Relaxed structures: Fm-3m Ag(100) on P42/mnm ZnSb2O6(100)

10 cells of Ag(100) on 2 of ZnSb2O6(100), with [021] along [001]; the film is strained by +2.3% and +1.9% in the plane and −2.9% along its normal. The learned potential PET-MAD placed the film on the substrate, for up to three pairs of terminations. DFT then relaxed up to 6 Å on each side of the interface, with the rest of the substrate held and the rest of the film rigid, and the same atoms of each slab alone.

The interface (Ag60O96Sb32Zn16), relaxed in r2SCAN+rVV10:
204
Lattice="0 9.299 0 -9.3351 0 0 0 0 43.2" pbc="T T F"
O -6.393 2.947 6.52
O -1.725 2.947 6.52
O -6.387 6.352 6.521
O -1.719 6.352 6.521
O -6.223 0 6.682
O -1.555 0 6.682
Zn -6.763 4.65 7.359
Zn -2.095 4.65 7.359
Sb -6.948 1.566 7.669
Sb -2.281 1.566 7.669
Sb -6.947 7.731 7.668
Sb -2.28 7.731 7.668
O -8.048 0 8.384
O -3.381 0 8.384
O -8.093 3.003 8.463
O -3.426 3.003 8.463
O -8.093 6.295 8.461
O -3.425 6.295 8.461
O -5.669 1.577 9.133
O -1.002 1.577 9.133
O -5.625 4.65 9.087
O -0.957 4.65 9.087
O -5.67 7.724 9.134
O -1.003 7.724 9.134
Zn -9.304 0.002 10.021
Zn -4.637 0.002 10.021
Sb -4.685 3.098 9.968
Sb -0.017 3.098 9.968
Sb -4.685 6.203 9.967
Sb -0.017 6.203 9.967
O -8.449 4.651 10.839
O -3.781 4.651 10.839
O -8.39 1.612 10.89
O -3.723 1.612 10.89
O -8.39 7.689 10.889
O -3.722 7.689 10.889
O -6.107 0.001 11.445
O -1.44 0.001 11.445
O -6.064 3.051 11.402
O -1.397 3.051 11.402
O -6.064 6.248 11.403
O -1.396 6.248 11.403
Sb -7.001 1.559 12.32
Sb -2.334 1.559 12.32
Zn -7.001 4.65 12.32
Zn -2.334 4.65 12.32
Sb -7.001 7.74 12.32
Sb -2.334 7.74 12.32
O -7.886 0 13.204
O -3.218 0 13.204
O -7.931 3.04 13.25
O -3.264 3.04 13.25
O -7.931 6.259 13.25
O -3.264 6.259 13.25
O -5.598 1.609 13.723
O -0.93 1.609 13.723
O -5.598 7.689 13.723
O -0.93 7.689 13.723
O -5.552 4.65 13.769
O -0.885 4.65 13.769
Zn -4.668 0 14.653
Zn 0 0 14.653
Sb -4.668 3.091 14.653
Sb 0 3.091 14.653
Sb -4.668 6.208 14.653
Sb 0 6.208 14.653
O -8.45 4.65 15.538
O -3.783 4.65 15.538
O -8.405 1.609 15.583
O -3.737 1.609 15.583
O -8.405 7.689 15.583
O -3.737 7.689 15.583
O -6.117 0 16.103
O -1.449 0 16.103
O -6.071 3.04 16.057
O -1.404 3.04 16.057
O -6.071 6.259 16.057
O -1.404 6.259 16.057
Sb -7.001 1.559 16.987
Sb -2.334 1.559 16.987
Zn -7.001 4.65 16.987
Zn -2.334 4.65 16.987
Sb -7.001 7.74 16.987
Sb -2.334 7.74 16.987
O -7.886 0 17.872
O -3.218 0 17.872
O -7.931 3.04 17.917
O -3.264 3.04 17.917
O -7.931 6.259 17.917
O -3.264 6.259 17.917
O -5.598 1.609 18.391
O -0.93 1.609 18.391
O -5.552 4.65 18.436
O -0.885 4.65 18.436
O -5.598 7.689 18.391
O -0.93 7.689 18.391
Zn -4.668 0 19.321
Zn 0 0 19.321
Sb -4.668 3.091 19.321
Sb 0 3.091 19.321
Sb -4.668 6.208 19.321
Sb 0 6.208 19.321
O -8.404 1.599 20.213
O -3.733 1.591 20.197
O -3.781 4.65 20.213
O -8.446 4.651 20.217
O -8.405 7.673 20.264
O -3.744 7.669 20.269
O -6.053 3.034 20.725
O -1.4 3.051 20.694
O -1.456 9.229 20.743
O -6.12 9.278 20.747
O -1.397 6.245 20.788
O -6.072 6.254 20.759
Sb -2.301 1.52 21.541
Sb -6.991 1.536 21.591
Zn -6.986 4.664 21.693
Zn -2.324 4.669 21.723
Sb -7.013 7.736 21.686
Sb -2.381 7.702 21.721
O -7.933 0.036 22.486
O -3.253 0.041 22.469
O -7.952 2.992 22.502
O -3.258 2.988 22.463
O -7.947 6.298 22.697
O -3.341 6.272 22.719
O -0.994 1.603 22.995
O -5.719 1.606 23.113
O -5.591 4.567 23.15
O -5.673 7.81 23.117
O -1.02 7.774 23.156
O -0.984 4.552 23.259
Sb -4.578 3.082 23.843
Zn -4.595 0.054 23.917
Zn -0.021 0.082 23.901
Sb -9.292 3.072 23.888
Sb -4.774 6.322 24.217
Sb -9.296 6.389 24.192
O -4.051 1.67 25.044
O -8.177 4.145 25.035
O -3.741 4.437 24.994
O -3.79 7.905 25.021
O -8.487 8.071 25.083
O -9.224 1.634 25.212
Ag -6.999 8.776 26.695
Ag -1.515 1.403 26.82
Ag -7.746 2.36 26.785
Ag -2.312 4.22 26.782
Ag -6.09 6.007 26.751
Ag -4.242 0.367 26.905
Ag -5.093 3.274 26.911
Ag -8.919 5.14 26.925
Ag -3.176 6.985 26.948
Ag -0.523 7.944 26.925
Ag -8.837 0.507 28.785
Ag -6.082 1.353 28.772
Ag -3.247 2.318 28.831
Ag -0.483 3.236 28.787
Ag -6.98 4.191 28.808
Ag -4.193 5.128 28.848
Ag -7.908 6.977 28.821
Ag -5.191 7.88 28.809
Ag -1.399 6.026 28.851
Ag -2.312 8.868 28.862
Ag -4.212 0.46 30.838
Ag -7.925 2.331 30.829
Ag -5.133 3.233 30.833
Ag -8.861 5.101 30.838
Ag -3.266 6.984 30.846
Ag -0.452 7.909 30.844
Ag -1.381 1.398 30.859
Ag -2.329 4.175 30.866
Ag -6.066 6.038 30.86
Ag -7.006 8.843 30.853
Ag -8.864 0.462 32.878
Ag -6.063 1.392 32.878
Ag -3.263 2.322 32.878
Ag -0.462 3.252 32.878
Ag -6.997 4.182 32.878
Ag -4.196 5.112 32.878
Ag -1.396 6.042 32.878
Ag -7.93 6.972 32.878
Ag -5.13 7.902 32.878
Ag -2.329 8.832 32.878
Ag -4.199 0.461 34.871
Ag -1.399 1.391 34.871
Ag -7.933 2.321 34.871
Ag -5.133 3.251 34.871
Ag -2.332 4.181 34.871
Ag -8.867 5.111 34.871
Ag -6.066 6.041 34.871
Ag -3.266 6.971 34.871
Ag -0.465 7.901 34.871
Ag -7 8.83 34.871
Ag -8.869 0.463 36.815
Ag -6.068 1.393 36.815
Ag -3.268 2.323 36.815
Ag -0.467 3.253 36.815
Ag -7.002 4.183 36.815
Ag -4.201 5.113 36.815
Ag -1.401 6.042 36.815
Ag -7.935 6.972 36.815
Ag -5.135 7.902 36.815
Ag -2.334 8.832 36.815

The strained slab of Fm-3m Ag(100) alone (Ag60), relaxed in r2SCAN+rVV10:
60
Lattice="0 9.299 0 -9.3351 0 0 0 0 23.04" pbc="T T F"
Ag -4.205 0.447 6.593
Ag -1.405 1.377 6.593
Ag -7.94 2.307 6.593
Ag -5.139 3.237 6.593
Ag -2.338 4.167 6.593
Ag -8.873 5.096 6.593
Ag -6.072 6.026 6.593
Ag -3.272 6.956 6.593
Ag -0.472 7.886 6.593
Ag -7.006 8.816 6.593
Ag -8.871 0.446 8.537
Ag -6.071 1.375 8.537
Ag -3.27 2.305 8.537
Ag -0.47 3.235 8.537
Ag -7.004 4.165 8.537
Ag -4.204 5.095 8.537
Ag -1.403 6.025 8.537
Ag -7.938 6.955 8.537
Ag -5.137 7.885 8.537
Ag -2.337 8.815 8.537
Ag -4.202 0.445 10.529
Ag -1.402 1.375 10.529
Ag -7.937 2.304 10.529
Ag -5.136 3.234 10.529
Ag -2.336 4.164 10.529
Ag -8.87 5.094 10.529
Ag -6.069 6.024 10.529
Ag -3.269 6.954 10.529
Ag -0.468 7.884 10.529
Ag -7.003 8.814 10.529
Ag -8.868 0.445 12.511
Ag -6.068 1.375 12.511
Ag -3.267 2.305 12.511
Ag -0.467 3.235 12.511
Ag -7.001 4.165 12.511
Ag -4.201 5.095 12.511
Ag -1.4 6.024 12.511
Ag -7.935 6.954 12.511
Ag -5.134 7.884 12.511
Ag -2.334 8.814 12.511
Ag -4.204 0.444 14.504
Ag -1.403 1.374 14.504
Ag -7.938 2.304 14.504
Ag -5.137 3.233 14.504
Ag -2.337 4.163 14.504
Ag -8.871 5.093 14.504
Ag -6.071 6.023 14.504
Ag -3.27 6.953 14.504
Ag -0.47 7.883 14.504
Ag -7.004 8.813 14.504
Ag -8.873 0.446 16.447
Ag -6.073 1.375 16.447
Ag -3.272 2.305 16.447
Ag -0.472 3.235 16.447
Ag -7.006 4.165 16.447
Ag -4.206 5.095 16.447
Ag -1.405 6.025 16.447
Ag -7.94 6.955 16.447
Ag -5.139 7.885 16.447
Ag -2.339 8.815 16.447
